Relaxed surfaces of Sr3AlN3 (Cmce)

Miller indices refer to the conventional cell with roughly a = 15.7 Å, b = 5.5 Å, c = 10.6 Å. A slab's termination, or an adsorbate's site, needn't be the most stable one. Unless it was free, the lattice is the bulk crystal's, which may come from another functional.

A (001) slab (4 Al, 12 N and 12 Sr atoms), relaxed in r2SCAN+rVV10:
28
Lattice="5.7378 0 0 2.8689 7.8145 0 0 0 23.9258" pbc="T T F"
Sr 2.011 0 7.758
Sr 3.86 2.918 7.956
Sr 6.729 4.897 7.956
N 1.164 2.412 8.334
N 4.033 5.402 8.334
N 4.574 0 8.516
Al 5.702 1.304 9.415
Al 2.833 6.51 9.415
N 1.081 0 10.308
N 4.599 2.413 10.525
N 7.468 5.401 10.525
Sr 2.014 2.822 10.763
Sr 4.883 4.993 10.763
Sr 3.558 0 11.046
Sr 0.689 0 12.88
Sr 4.883 2.822 13.163
Sr 2.014 4.993 13.163
N 1.73 2.413 13.4
N 4.599 5.401 13.4
N 3.949 0 13.618
Al 2.833 1.304 14.511
Al 5.702 6.51 14.511
N 1.705 0 15.41
N 4.033 2.412 15.592
N 6.902 5.402 15.592
Sr 6.729 2.918 15.97
Sr 3.86 4.897 15.97
Sr 4.88 0 16.168
